Relaxed structures from a DFT study of a Si vacancy near the interface of pseudomorphic Si0.75Ge0.25 on Si(001)

They can include metastable forms and reference structures, such as a clean host or a free molecule. Learned potentials proposed many of the starting structures, and made any amorphous part.

A periodic cell (Ge30Si209, charge +1, net moment 1 μB), relaxed in HSE06:
239
Lattice="12.174 0 0 0 12.174 0 0 0 32.9198" pbc="T T T"
Si 7.903 0.601 0.678
Si 11.552 1.861 0.684
Si 3.028 3.037 0.703
Si 6.668 4.295 0.681
Ge 10.332 5.482 0.709
Si 1.82 6.689 0.701
Si 5.459 7.932 0.698
Ge 9.106 9.14 0.706
Ge 0.618 10.313 0.68
Si 4.261 11.57 0.706
Si 6.097 6.119 2.047
Ge 12.171 0.029 2.079
Si 3.651 1.22 2.072
Ge 7.299 2.449 2.07
Si 10.956 3.638 2.1
Si 2.398 4.856 2.054
Si 9.737 7.319 2.117
Si 1.22 8.486 2.1
Si 4.848 9.746 2.08
Si 8.451 10.982 2.083
Si 0.592 4.286 3.45
Ge 4.242 5.505 3.433
Si 7.898 6.722 3.435
Si 1.852 0.617 3.454
Si 5.461 1.801 3.453
Si 9.148 3.037 3.469
Si 11.572 7.905 3.47
Si 3.031 9.14 3.455
Si 6.653 10.356 3.467
Ge 10.286 11.576 3.49
Si 6.076 0.016 4.843
Ge 8.517 4.886 4.848
Si 12.166 6.088 4.847
Si 3.602 7.33 4.836
Si 7.283 8.523 4.8
Si 10.951 9.718 4.825
Si 2.458 10.983 4.812
Si 9.694 1.25 4.886
Ge 1.197 2.441 4.856
Ge 4.87 3.631 4.871
Si 7.871 0.65 6.234
Si 11.511 1.841 6.248
Si 10.373 5.475 6.237
Si 1.808 6.695 6.21
Ge 5.465 7.88 6.214
Ge 9.128 9.084 6.215
Ge 0.622 10.361 6.209
Si 4.243 11.613 6.198
Si 3.018 3.066 6.266
Si 6.702 4.255 6.273
Si 12.129 0.043 7.627
Si 3.654 1.26 7.619
Si 7.295 2.446 7.641
Si 10.937 3.655 7.623
Si 2.407 4.885 7.611
Si 6.054 6.042 7.642
Si 9.705 7.237 7.623
Si 1.191 8.501 7.589
Ge 4.882 9.801 7.606
Ge 8.538 10.989 7.625
Si 1.841 0.525 8.904
Si 5.459 1.865 9.002
Si 9.136 3.027 9.008
Si 0.602 4.235 8.954
Si 4.215 5.436 8.994
Si 7.883 6.637 8.98
Ge 11.547 7.883 9.004
Ge 2.996 9.162 8.987
Si 6.715 10.362 9.013
Si 10.386 11.575 9.044
Ge 6.19 0.059 10.385
Si 9.941 1.28 10.381
Si 4.652 3.586 10.397
Si 8.408 4.814 10.357
Si 0.002 6.01 10.382
Ge 3.626 7.273 10.42
Ge 7.309 8.498 10.381
Si 10.968 9.748 10.417
Si 2.392 11.021 10.423
Ge 11.996 1.898 11.69
Si 6.566 4.211 11.743
Ge 10.273 5.478 11.732
Si 8.08 0.668 11.782
Si 2.727 2.929 11.762
Si 1.773 6.646 11.795
Si 5.485 7.862 11.795
Si 9.142 9.156 11.778
Si 0.614 10.334 11.788
Ge 4.278 11.597 11.781
Si 7.319 2.45 13.108
Ge 11.001 3.642 13.148
Si 2.39 4.826 13.142
Si 6.067 6.039 13.15
Si 9.687 7.327 13.136
Si 1.233 8.505 13.13
Si 8.551 10.979 13.145
Si 3.57 1.232 13.158
Ge 4.883 9.702 13.189
Si 0.06 12.156 13.158
Ge 5.473 1.827 14.513
Si 9.105 3.055 14.508
Si 4.241 5.441 14.508
Si 7.891 6.687 14.513
Ge 11.542 7.94 14.512
Si 6.744 10.358 14.542
Si 10.37 11.576 14.5
Si 1.841 0.531 14.565
Si 0.626 4.27 14.561
Si 3.017 9.088 14.553
Ge 9.713 1.219 15.905
Ge 1.227 2.407 15.924
Si 4.868 3.669 15.917
Si 8.524 4.88 15.885
Si 3.647 7.269 15.894
Si 7.312 8.514 15.89
Si 10.95 9.781 15.911
Si 2.436 10.906 15.931
Si 6.074 12.141 15.913
Ge 0.005 6.086 15.956
Si 5.479 7.903 17.248
Si 7.869 0.589 17.296
Si 11.551 1.823 17.317
Si 3.075 3.042 17.302
Si 6.705 4.264 17.261
Si 10.311 5.462 17.301
Si 1.865 6.697 17.315
Si 9.128 9.13 17.262
Si 0.6 10.343 17.287
Si 4.257 11.538 17.28
Si 3.659 1.201 18.643
Si 7.293 2.435 18.636
Si 6.09 6.087 18.626
Si 9.731 7.308 18.639
Si 4.868 9.717 18.635
Si 8.508 10.941 18.642
Si 10.941 3.648 18.662
Si 2.444 4.859 18.661
Si 1.218 8.522 18.652
Si 12.166 12.165 18.654
Si 1.825 0.605 20.003
Si 5.476 1.82 20.006
Si 9.115 3.033 20.01
Si 0.604 4.259 20.008
Si 4.271 5.476 20.006
Si 7.906 6.699 20
Si 11.561 7.904 20.002
Si 3.043 9.129 20.007
Si 6.687 10.331 20.004
Si 10.335 11.553 20.003
Si 9.729 1.206 21.365
Si 1.212 2.43 21.363
Si 4.868 3.648 21.366
Si 8.512 4.868 21.36
Si 12.169 6.083 21.367
Si 3.65 7.301 21.364
Si 7.296 8.515 21.37
Si 10.949 9.73 21.363
Si 2.434 10.956 21.366
Si 6.085 12.165 21.361
Si 7.906 0.599 22.726
Si 11.558 1.821 22.721
Si 3.037 3.043 22.722
Si 6.691 4.258 22.726
Si 10.34 5.473 22.721
Si 1.822 6.694 22.723
Si 5.471 7.91 22.729
Si 9.125 9.124 22.727
Si 0.602 10.345 22.721
Si 4.258 11.565 22.724
Si 3.646 1.218 24.082
Si 7.299 2.429 24.083
Si 10.949 3.647 24.082
Si 2.427 4.868 24.083
Si 6.08 6.083 24.086
Si 9.733 7.298 24.085
Si 1.211 8.52 24.082
Si 4.863 9.739 24.085
Si 8.516 10.95 24.088
Si 12.166 12.171 24.082
Si 1.818 0.61 25.441
Si 5.471 1.825 25.442
Si 9.123 3.038 25.443
Si 0.6 4.261 25.442
Si 4.252 5.476 25.443
Si 7.907 6.691 25.445
Si 11.558 7.911 25.443
Si 3.036 9.133 25.442
Si 6.688 10.345 25.446
Si 10.341 11.564 25.446
Si 6.077 -0.001 26.803
Si 9.732 1.217 26.808
Si 1.209 2.437 26.803
Si 4.861 3.65 26.802
Si 8.512 4.863 26.804
Si 12.165 6.086 26.804
Si 3.643 7.305 26.799
Si 7.299 8.518 26.803
Si 10.95 9.738 26.804
Si 2.427 10.959 26.801
Si 7.901 0.609 28.163
Si 11.559 1.831 28.167
Si 3.036 3.046 28.163
Si 6.684 4.258 28.164
Si 10.337 5.474 28.163
Si 1.818 6.699 28.161
Si 5.47 7.91 28.157
Si 9.123 9.133 28.164
Si 0.603 10.35 28.161
Si 4.25 11.568 28.164
Si 12.171 0.003 29.521
Si 3.643 1.223 29.526
Si 7.29 2.433 29.527
Si 10.947 3.654 29.532
Si 2.427 4.875 29.521
Si 6.069 6.084 29.52
Si 9.725 7.301 29.518
Si 1.212 8.526 29.521
Si 4.863 9.736 29.514
Si 8.512 10.96 29.524
Si 1.819 0.614 30.887
Si 5.464 1.831 30.894
Si 9.115 3.042 30.886
Si 0.607 4.268 30.885
Si 4.246 5.484 30.89
Si 7.892 6.699 30.874
Si 11.554 7.91 30.869
Si 3.045 9.128 30.88
Si 6.681 10.352 30.878
Si 10.342 11.577 30.877
Si 6.076 0 32.248
Si 1.21 2.441 32.248
Si 8.484 4.871 32.23
Si 0.01 6.102 32.239
Si 7.262 8.518 32.231
Si 10.941 9.738 32.211
Si 2.466 10.964 32.231
Si 9.733 1.22 32.252
Si 4.846 3.659 32.256
Si 3.639 7.309 32.259

A periodic cell (Ge30Si209), relaxed in HSE06:
239
Lattice="12.174 0 0 0 12.174 0 0 0 32.9198" pbc="T T T"
Si 7.918 0.598 0.685
Si 11.565 1.854 0.691
Si 3.039 3.031 0.712
Si 6.681 4.29 0.689
Ge 10.342 5.475 0.713
Si 1.828 6.682 0.705
Si 5.471 7.926 0.702
Ge 9.122 9.135 0.703
Ge 0.63 10.307 0.686
Si 4.275 11.567 0.711
Ge 0.011 0.022 2.087
Si 3.662 1.213 2.08
Ge 7.312 2.444 2.08
Si 10.971 3.633 2.104
Si 2.407 4.851 2.061
Si 6.111 6.114 2.055
Si 9.749 7.314 2.115
Si 1.226 8.476 2.103
Si 4.864 9.74 2.081
Si 8.477 10.975 2.082
Ge 4.253 5.497 3.438
Si 7.915 6.717 3.441
Si 3.042 9.136 3.447
Si 1.864 0.608 3.465
Si 5.474 1.789 3.461
Si 9.166 3.029 3.477
Si 0.601 4.283 3.46
Si 11.572 7.902 3.474
Si 6.683 10.343 3.457
Ge 10.305 11.564 3.503
Si 3.618 7.333 4.828
Si 7.305 8.517 4.808
Si 10.969 9.707 4.846
Si 2.464 10.962 4.811
Si 6.103 12.162 4.83
Si 9.713 1.243 4.895
Ge 1.207 2.437 4.864
Ge 4.876 3.621 4.875
Ge 8.545 4.883 4.852
Si 12.171 6.092 4.851
Si 7.885 0.635 6.233
Si 1.818 6.722 6.197
Ge 5.48 7.879 6.213
Ge 9.138 9.082 6.245
Ge 0.624 10.371 6.23
Si 4.274 11.578 6.168
Si 11.526 1.83 6.267
Si 3.03 3.047 6.276
Si 6.723 4.249 6.26
Si 10.39 5.471 6.264
Si 0.001 0.043 7.639
Si 3.675 1.183 7.56
Si 7.313 2.443 7.625
Si 10.96 3.647 7.644
Si 2.414 4.915 7.563
Si 6.08 6.035 7.623
Si 1.214 8.51 7.606
Ge 4.883 9.776 7.62
Si 9.727 7.235 7.658
Ge 8.542 10.994 7.659
Si 1.872 0.616 8.946
Si 5.45 1.862 8.944
Si 9.133 3.028 9.018
Si 0.643 4.274 8.965
Si 4.229 5.427 8.955
Si 7.881 6.638 8.996
Ge 11.574 7.896 9.042
Ge 3.012 9.139 9.047
Si 6.695 10.378 9.039
Si 10.409 11.591 9.055
Ge 1.656 2.566 10.34
Si 4.507 3.53 10.31
Ge 6.131 0.094 10.397
Si 9.889 1.269 10.407
Si 8.354 4.795 10.369
Si 0.019 6.014 10.405
Ge 3.632 7.213 10.427
Ge 7.294 8.507 10.395
Si 10.976 9.759 10.431
Si 2.404 11.026 10.392
Si 11.821 1.837 11.739
Si 6.438 4.207 11.724
Ge 10.261 5.443 11.733
Si 8.02 0.683 11.788
Si 1.872 6.382 11.841
Si 5.443 7.939 11.809
Si 9.139 9.158 11.785
Si 0.659 10.281 11.783
Ge 4.149 11.894 11.811
Si 7.276 2.483 13.119
Si 9.69 7.31 13.131
Si 1.288 8.378 13.109
Si 8.535 10.991 13.145
Si 0.06 12.14 13.142
Si 3.451 1.715 13.22
Ge 11.001 3.597 13.16
Si 2.581 4.424 13.232
Si 6.03 6.076 13.152
Ge 4.822 9.865 13.166
Si 1.828 0.625 14.545
Si 9.088 3.074 14.509
Si 7.881 6.688 14.504
Ge 11.562 7.921 14.492
Si 3.014 9.106 14.542
Si 6.719 10.386 14.535
Si 10.373 11.574 14.492
Ge 5.448 1.872 14.558
Si 0.661 4.209 14.562
Si 4.255 5.436 14.566
Ge 9.699 1.222 15.898
Si 8.521 4.889 15.894
Ge 0.034 6.066 15.929
Si 3.65 7.292 15.902
Si 7.298 8.526 15.872
Si 10.955 9.774 15.891
Si 2.43 10.951 15.89
Si 6.059 12.159 15.924
Ge 1.182 2.398 16
Si 4.912 3.699 15.995
Si 9.126 9.133 17.242
Si 7.863 0.599 17.298
Si 3.075 3.054 17.322
Si 6.738 4.284 17.317
Si 10.329 5.463 17.287
Si 1.866 6.708 17.314
Si 5.485 7.912 17.254
Si 0.6 10.368 17.264
Si 4.241 11.548 17.276
Si 11.506 1.819 17.359
Si 9.739 7.315 18.625
Si 1.219 8.542 18.637
Si 4.864 9.727 18.634
Si 8.508 10.941 18.634
Si 3.657 1.207 18.653
Si 7.307 2.436 18.662
Si 10.929 3.662 18.68
Si 2.445 4.875 18.671
Si 6.1 6.109 18.652
Si 12.155 12.16 18.667
Si 1.82 0.609 20.007
Si 5.478 1.823 20.015
Si 9.118 3.041 20.038
Si 0.604 4.268 20.014
Si 4.274 5.487 20.016
Si 7.922 6.713 20.009
Si 11.563 7.919 19.993
Si 3.042 9.136 20.005
Si 6.688 10.338 20.001
Si 10.328 11.549 20.013
Si 9.736 1.207 21.377
Si 1.213 2.437 21.367
Si 4.871 3.654 21.372
Si 8.513 4.88 21.375
Si 12.169 6.097 21.366
Si 3.65 7.311 21.37
Si 7.303 8.527 21.375
Si 10.948 9.731 21.371
Si 2.435 10.96 21.369
Si 6.09 12.168 21.367
Si 7.911 0.602 22.734
Si 11.564 1.823 22.73
Si 3.04 3.047 22.726
Si 6.692 4.264 22.735
Si 10.345 5.482 22.728
Si 1.823 6.701 22.727
Si 5.476 7.916 22.731
Si 9.127 9.129 22.737
Si 0.605 10.348 22.725
Si 4.261 11.567 22.727
Si 0 -0.001 24.09
Si 3.651 1.221 24.086
Si 7.304 2.433 24.088
Si 10.954 3.653 24.086
Si 2.43 4.873 24.086
Si 6.081 6.089 24.093
Si 9.736 7.302 24.094
Si 1.214 8.525 24.089
Si 4.869 9.742 24.089
Si 8.522 10.956 24.097
Si 1.826 0.611 25.447
Si 5.476 1.827 25.446
Si 9.13 3.042 25.448
Si 0.606 4.263 25.447
Si 4.255 5.479 25.448
Si 3.042 9.134 25.447
Si 7.91 6.693 25.451
Si 11.563 7.914 25.45
Si 6.693 10.347 25.452
Si 10.349 11.567 25.453
Si 6.084 0.001 26.809
Si 9.74 1.22 26.813
Si 1.217 2.438 26.808
Si 4.867 3.652 26.806
Si 8.518 4.865 26.81
Si 12.172 6.087 26.81
Si 3.649 7.306 26.805
Si 7.305 8.52 26.81
Si 10.957 9.74 26.811
Si 2.435 10.961 26.807
Si 7.909 0.61 28.168
Si 11.568 1.831 28.171
Si 3.045 3.046 28.168
Si 6.69 4.257 28.169
Si 10.344 5.473 28.168
Si 1.826 6.698 28.167
Si 5.477 7.91 28.163
Si 9.13 9.133 28.17
Si 0.612 10.35 28.167
Si 4.258 11.568 28.171
Si 0.007 0.003 29.526
Si 3.653 1.223 29.533
Si 7.298 2.432 29.532
Si 10.956 3.653 29.537
Si 2.436 4.873 29.527
Si 6.077 6.083 29.526
Si 9.733 7.3 29.523
Si 1.222 8.525 29.527
Si 4.872 9.736 29.52
Si 8.521 10.961 29.529
Si 1.83 0.61 30.893
Si 5.475 1.829 30.901
Si 9.124 3.039 30.89
Si 0.616 4.263 30.89
Si 4.255 5.48 30.897
Si 7.902 6.696 30.879
Si 11.565 7.906 30.873
Si 3.055 9.125 30.887
Si 6.691 10.351 30.884
Si 10.352 11.575 30.881
Si 8.494 4.867 32.234
Si 0.019 6.096 32.242
Si 7.274 8.515 32.235
Si 10.955 9.735 32.212
Si 2.477 10.961 32.238
Si 9.744 1.219 32.257
Si 1.222 2.437 32.254
Si 4.856 3.655 32.264
Si 3.649 7.304 32.265
Si 6.089 12.173 32.255

A periodic cell (Ge30Si209), relaxed in HSE06:
239
Lattice="12.174 0 0 0 12.174 0 0 0 32.9198" pbc="T T T"
Si 7.918 0.598 0.686
Si 11.564 1.854 0.692
Si 3.038 3.031 0.712
Si 6.681 4.29 0.689
Ge 10.342 5.476 0.715
Si 1.827 6.682 0.705
Si 5.472 7.926 0.703
Ge 9.122 9.135 0.703
Ge 0.629 10.308 0.686
Si 4.274 11.567 0.711
Ge 0.01 0.022 2.088
Si 3.661 1.213 2.08
Ge 7.312 2.444 2.08
Si 10.97 3.633 2.105
Si 2.406 4.851 2.06
Si 6.112 6.113 2.056
Si 9.748 7.316 2.117
Si 1.225 8.476 2.103
Si 4.864 9.74 2.081
Si 8.477 10.975 2.083
Ge 4.253 5.498 3.436
Si 7.917 6.715 3.444
Si 3.041 9.136 3.446
Si 1.863 0.609 3.465
Si 5.474 1.789 3.46
Si 9.166 3.029 3.478
Si 0.601 4.283 3.46
Si 11.572 7.905 3.476
Si 6.683 10.341 3.458
Ge 10.304 11.564 3.505
Si 3.618 7.333 4.827
Si 7.304 8.514 4.809
Si 2.462 10.961 4.81
Si 6.102 12.161 4.829
Si 9.711 1.243 4.897
Ge 1.206 2.437 4.864
Ge 4.876 3.622 4.871
Ge 8.549 4.882 4.857
Si 12.17 6.093 4.85
Si 10.971 9.711 4.851
Si 7.883 0.635 6.235
Si 1.815 6.725 6.193
Ge 5.478 7.877 6.215
Ge 9.137 9.078 6.244
Ge 0.626 10.377 6.237
Si 4.272 11.575 6.165
Si 11.525 1.83 6.268
Si 3.032 3.049 6.274
Si 6.72 4.25 6.257
Si 10.396 5.468 6.27
Si 0.007 0.052 7.648
Si 3.676 1.182 7.553
Si 7.306 2.446 7.623
Si 2.413 4.919 7.558
Si 6.077 6.032 7.625
Si 1.213 8.511 7.606
Ge 4.882 9.776 7.619
Si 10.968 3.643 7.653
Si 9.726 7.232 7.659
Ge 8.541 10.99 7.654
Si 5.442 1.864 8.942
Si 1.878 0.648 8.958
Si 9.127 3.03 9.011
Si 0.666 4.251 8.978
Si 4.223 5.426 8.953
Si 7.878 6.636 8.996
Ge 11.576 7.888 9.042
Ge 3.009 9.146 9.046
Si 6.694 10.378 9.038
Si 10.408 11.585 9.049
Si 1.712 2.585 10.293
Si 4.444 3.512 10.303
Ge 6.131 0.097 10.394
Si 9.875 1.264 10.387
Si 8.339 4.79 10.37
Si 0.018 6.001 10.405
Ge 3.627 7.215 10.424
Ge 7.292 8.507 10.394
Si 10.978 9.755 10.431
Si 2.401 11.036 10.392
Ge 11.882 1.854 11.704
Si 6.408 4.198 11.714
Ge 10.25 5.449 11.73
Si 8.02 0.686 11.786
Si 1.868 6.382 11.841
Si 5.441 7.937 11.806
Si 9.137 9.162 11.783
Si 0.663 10.273 11.783
Ge 4.152 11.887 11.809
Si 7.271 2.486 13.114
Si 6.025 6.071 13.147
Si 9.686 7.315 13.129
Si 1.289 8.373 13.11
Si 8.537 10.995 13.143
Si 3.453 1.704 13.22
Ge 11 3.623 13.169
Si 2.576 4.428 13.23
Ge 4.823 9.861 13.167
Si 0.078 12.119 13.153
Si 9.086 3.075 14.504
Si 7.878 6.686 14.499
Ge 11.561 7.921 14.491
Si 3.015 9.104 14.543
Si 6.721 10.386 14.534
Si 10.376 11.575 14.489
Si 1.836 0.618 14.553
Ge 5.449 1.871 14.556
Si 0.662 4.217 14.567
Si 4.253 5.434 14.564
Ge 9.7 1.223 15.894
Si 8.52 4.889 15.892
Ge 0.035 6.071 15.934
Si 3.651 7.291 15.903
Si 7.298 8.524 15.869
Si 10.955 9.774 15.89
Si 2.436 10.946 15.898
Si 6.06 12.158 15.923
Ge 1.181 2.398 15.998
Si 4.911 3.698 15.993
Si 9.126 9.132 17.241
Si 7.865 0.599 17.296
Si 3.074 3.053 17.32
Si 6.737 4.284 17.316
Si 10.328 5.464 17.286
Si 1.867 6.711 17.317
Si 5.486 7.911 17.254
Si 0.6 10.367 17.264
Si 4.245 11.546 17.28
Si 11.506 1.819 17.356
Si 9.738 7.315 18.625
Si 1.219 8.544 18.641
Si 4.867 9.726 18.636
Si 8.508 10.941 18.632
Si 3.658 1.207 18.652
Si 7.308 2.436 18.66
Si 10.929 3.662 18.679
Si 2.445 4.874 18.671
Si 6.1 6.109 18.651
Si 12.155 12.16 18.666
Si 1.82 0.609 20.006
Si 5.479 1.823 20.014
Si 9.118 3.041 20.037
Si 0.604 4.268 20.013
Si 4.275 5.487 20.016
Si 7.922 6.713 20.009
Si 11.563 7.919 19.993
Si 3.043 9.137 20.007
Si 6.69 10.338 20.002
Si 10.328 11.548 20.012
Si 9.736 1.207 21.376
Si 1.213 2.437 21.367
Si 4.871 3.654 21.372
Si 8.513 4.879 21.375
Si 12.169 6.096 21.366
Si 3.651 7.31 21.37
Si 7.304 8.526 21.376
Si 10.948 9.731 21.371
Si 2.436 10.961 21.369
Si 6.091 12.168 21.366
Si 7.911 0.602 22.734
Si 11.564 1.823 22.729
Si 3.04 3.047 22.726
Si 6.692 4.264 22.735
Si 10.345 5.482 22.728
Si 1.823 6.701 22.727
Si 5.476 7.916 22.731
Si 9.128 9.129 22.738
Si 0.605 10.348 22.725
Si 4.262 11.568 22.728
Si 0 -0.001 24.09
Si 3.651 1.221 24.086
Si 7.304 2.434 24.089
Si 10.954 3.653 24.086
Si 2.43 4.872 24.086
Si 6.082 6.09 24.093
Si 9.736 7.302 24.094
Si 1.214 8.525 24.089
Si 4.869 9.743 24.09
Si 8.522 10.956 24.098
Si 1.826 0.612 25.447
Si 5.476 1.827 25.447
Si 9.13 3.042 25.448
Si 0.606 4.263 25.447
Si 4.255 5.479 25.448
Si 3.042 9.134 25.447
Si 7.911 6.693 25.452
Si 11.563 7.914 25.451
Si 6.693 10.347 25.452
Si 10.349 11.567 25.454
Si 6.084 0.001 26.809
Si 9.74 1.22 26.813
Si 1.217 2.438 26.808
Si 4.867 3.652 26.806
Si 8.518 4.865 26.81
Si 12.172 6.087 26.81
Si 3.649 7.306 26.805
Si 7.304 8.521 26.81
Si 10.957 9.74 26.812
Si 2.435 10.961 26.807
Si 7.909 0.61 28.168
Si 11.568 1.831 28.172
Si 3.044 3.046 28.168
Si 6.69 4.257 28.169
Si 10.344 5.473 28.168
Si 1.826 6.698 28.167
Si 5.477 7.91 28.163
Si 9.13 9.133 28.17
Si 0.612 10.35 28.168
Si 4.258 11.568 28.171
Si 0.006 0.003 29.527
Si 3.653 1.223 29.533
Si 7.298 2.433 29.532
Si 10.956 3.653 29.537
Si 2.436 4.873 29.527
Si 6.077 6.083 29.526
Si 9.733 7.3 29.523
Si 1.222 8.525 29.527
Si 4.872 9.736 29.52
Si 8.521 10.961 29.529
Si 1.829 0.61 30.893
Si 5.475 1.829 30.901
Si 9.124 3.04 30.891
Si 0.616 4.263 30.89
Si 4.255 5.48 30.898
Si 7.901 6.696 30.879
Si 11.564 7.906 30.873
Si 3.055 9.125 30.887
Si 6.69 10.351 30.884
Si 10.352 11.575 30.881
Si 8.494 4.867 32.235
Si 0.018 6.096 32.242
Si 7.273 8.516 32.235
Si 10.955 9.735 32.212
Si 2.477 10.96 32.238
Si 6.089 -0.001 32.255
Si 9.744 1.218 32.257
Si 1.221 2.437 32.255
Si 4.856 3.655 32.264
Si 3.649 7.304 32.266

A periodic cell (Ge30Si209, charge -1, net moment 1 μB), relaxed in HSE06:
239
Lattice="12.174 0 0 0 12.174 0 0 0 32.9198" pbc="T T T"
Si 7.915 0.598 0.689
Si 11.565 1.853 0.697
Si 3.037 3.03 0.718
Si 6.677 4.288 0.694
Ge 10.341 5.472 0.717
Si 1.828 6.682 0.714
Si 5.468 7.926 0.708
Ge 9.12 9.134 0.713
Ge 0.63 10.305 0.693
Si 4.272 11.564 0.72
Ge 0.013 0.022 2.094
Si 3.66 1.212 2.088
Ge 7.308 2.442 2.087
Si 10.971 3.631 2.111
Si 2.406 4.849 2.069
Si 6.105 6.112 2.061
Si 9.749 7.309 2.122
Si 1.228 8.476 2.115
Si 4.859 9.737 2.093
Si 8.472 10.977 2.09
Ge 4.25 5.494 3.449
Si 7.911 6.715 3.443
Si 1.864 0.608 3.477
Si 5.47 1.79 3.472
Si 9.164 3.028 3.48
Si 0.602 4.278 3.471
Si 11.575 7.891 3.484
Si 3.04 9.134 3.47
Si 6.676 10.348 3.468
Ge 10.305 11.561 3.505
Si 3.613 7.323 4.85
Si 7.303 8.518 4.808
Si 10.969 9.701 4.845
Si 2.465 10.967 4.832
Si 6.09 12.166 4.849
Si 9.714 1.24 4.896
Ge 1.208 2.434 4.879
Ge 4.871 3.62 4.89
Ge 8.54 4.883 4.855
Si 0.005 6.083 4.87
Si 7.887 0.637 6.234
Si 1.826 6.691 6.236
Ge 5.483 7.882 6.219
Ge 9.137 9.08 6.243
Ge 0.616 10.363 6.235
Si 4.261 11.604 6.207
Si 11.522 1.823 6.274
Si 3.029 3.045 6.298
Si 6.721 4.25 6.267
Si 10.386 5.462 6.267
Si 12.17 0.031 7.643
Si 3.653 1.207 7.62
Si 7.31 2.439 7.627
Si 10.963 3.646 7.65
Si 2.42 4.883 7.625
Si 6.082 6.041 7.63
Si 1.216 8.503 7.612
Ge 4.874 9.777 7.625
Si 9.732 7.236 7.654
Ge 8.534 10.988 7.655
Si 1.814 0.65 8.982
Si 5.46 1.9 8.971
Si 9.132 3.024 9.012
Si 0.634 4.207 9.005
Si 4.269 5.406 8.986
Si 7.895 6.642 8.994
Ge 11.58 7.886 9.046
Si 6.687 10.38 9.04
Ge 3.008 9.14 9.057
Si 10.392 11.583 9.052
Ge 6.097 0.094 10.391
Si 9.809 1.239 10.409
Si 4.667 3.583 10.405
Si 8.438 4.822 10.371
Si 0.054 6.001 10.396
Ge 3.654 7.212 10.423
Ge 7.299 8.51 10.392
Si 10.97 9.752 10.428
Si 2.374 11.032 10.383
Ge 1.562 2.522 10.482
Si 11.709 1.791 11.709
Si 6.566 4.254 11.715
Ge 10.318 5.455 11.736
Si 7.968 0.669 11.788
Si 1.9 6.368 11.828
Si 5.454 7.948 11.809
Si 9.138 9.157 11.785
Si 0.647 10.274 11.784
Ge 4.116 11.911 11.793
Si 7.288 2.494 13.121
Si 9.7 7.311 13.129
Si 1.293 8.365 13.096
Si 8.524 10.989 13.144
Si 0.027 12.134 13.133
Si 3.425 1.773 13.162
Ge 10.994 3.577 13.152
Si 2.606 4.387 13.196
Si 6.058 6.088 13.151
Ge 4.814 9.882 13.15
Si 1.82 0.643 14.503
Ge 5.428 1.887 14.522
Si 9.092 3.074 14.514
Si 0.672 4.195 14.53
Si 4.263 5.431 14.541
Si 7.892 6.699 14.509
Ge 11.569 7.922 14.488
Si 3.013 9.108 14.528
Si 6.709 10.389 14.531
Si 10.363 11.563 14.495
Si 6.053 0.005 15.9
Ge 9.702 1.22 15.898
Si 8.519 4.891 15.894
Ge 0.038 6.051 15.905
Si 3.655 7.289 15.88
Si 7.298 8.534 15.872
Si 10.953 9.768 15.891
Si 2.425 10.966 15.858
Ge 1.182 2.396 15.986
Si 4.913 3.702 15.982
Si 5.482 7.912 17.244
Si 9.126 9.134 17.244
Si 0.604 10.375 17.249
Si 7.857 0.602 17.287
Si 3.075 3.055 17.307
Si 6.734 4.286 17.312
Si 10.334 5.462 17.277
Si 1.867 6.704 17.293
Si 4.237 11.555 17.253
Si 11.511 1.818 17.352
Si 3.656 1.209 18.64
Si 6.097 6.111 18.646
Si 9.739 7.312 18.619
Si 1.221 8.542 18.619
Si 4.86 9.733 18.617
Si 8.505 10.947 18.628
Si 7.306 2.438 18.656
Si 10.93 3.662 18.674
Si 2.445 4.875 18.659
Si 12.157 12.16 18.66
Si 1.822 0.61 20
Si 5.476 1.823 20.007
Si 9.118 3.042 20.031
Si 0.605 4.27 20.006
Si 4.272 5.487 20.009
Si 7.921 6.713 20.003
Si 11.566 7.921 19.982
Si 3.041 9.137 19.992
Si 6.684 10.34 19.991
Si 10.328 11.551 20.006
Si 9.736 1.209 21.372
Si 1.214 2.438 21.361
Si 4.869 3.654 21.366
Si 8.511 4.879 21.37
Si 12.17 6.099 21.358
Si 3.649 7.313 21.362
Si 7.301 8.528 21.367
Si 10.948 9.732 21.363
Si 2.435 10.959 21.361
Si 6.088 12.169 21.361
Si 7.91 0.602 22.729
Si 11.565 1.824 22.725
Si 3.039 3.048 22.722
Si 6.69 4.264 22.731
Si 10.345 5.484 22.722
Si 1.822 6.703 22.721
Si 5.474 7.916 22.725
Si 9.126 9.13 22.731
Si 0.604 10.349 22.719
Si 4.26 11.567 22.723
Si -0.001 -0.001 24.086
Si 3.65 1.22 24.082
Si 7.303 2.433 24.085
Si 10.954 3.654 24.082
Si 2.429 4.874 24.082
Si 6.08 6.09 24.089
Si 9.735 7.303 24.089
Si 1.213 8.526 24.085
Si 4.868 9.742 24.086
Si 8.522 10.956 24.093
Si 1.825 0.611 25.445
Si 5.475 1.826 25.445
Si 9.129 3.042 25.445
Si 0.605 4.264 25.445
Si 4.254 5.479 25.446
Si 7.909 6.693 25.449
Si 11.562 7.915 25.448
Si 3.04 9.134 25.445
Si 6.693 10.346 25.449
Si 10.348 11.568 25.451
Si 6.083 0 26.808
Si 9.739 1.22 26.812
Si 1.216 2.438 26.807
Si 4.866 3.652 26.805
Si 8.516 4.865 26.809
Si 12.17 6.088 26.809
Si 3.647 7.306 26.804
Si 7.304 8.52 26.809
Si 10.956 9.74 26.811
Si 2.434 10.96 26.807
Si 7.908 0.609 28.168
Si 11.567 1.831 28.172
Si 3.043 3.045 28.168
Si 6.689 4.256 28.17
Si 10.342 5.473 28.168
Si 1.824 6.698 28.167
Si 5.476 7.909 28.163
Si 9.129 9.132 28.171
Si 0.61 10.35 28.168
Si 4.258 11.567 28.171
Si 0.005 0.002 29.529
Si 3.651 1.221 29.534
Si 7.296 2.43 29.534
Si 10.955 3.654 29.539
Si 2.435 4.873 29.528
Si 6.075 6.082 29.528
Si 9.732 7.3 29.525
Si 1.22 8.525 29.529
Si 4.871 9.735 29.522
Si 8.52 10.96 29.532
Si 1.828 0.609 30.896
Si 5.473 1.827 30.904
Si 9.122 3.038 30.893
Si 0.615 4.264 30.893
Si 4.253 5.479 30.9
Si 7.9 6.695 30.883
Si 11.563 7.906 30.877
Si 3.053 9.124 30.889
Si 6.689 10.349 30.888
Si 10.351 11.574 30.885
Si 8.491 4.864 32.239
Si 0.018 6.097 32.248
Si 7.272 8.514 32.241
Si 10.954 9.734 32.219
Si 2.476 10.959 32.243
Si 9.743 1.218 32.261
Si 1.22 2.437 32.258
Si 4.854 3.654 32.268
Si 3.647 7.304 32.27
Si 6.086 12.17 32.26
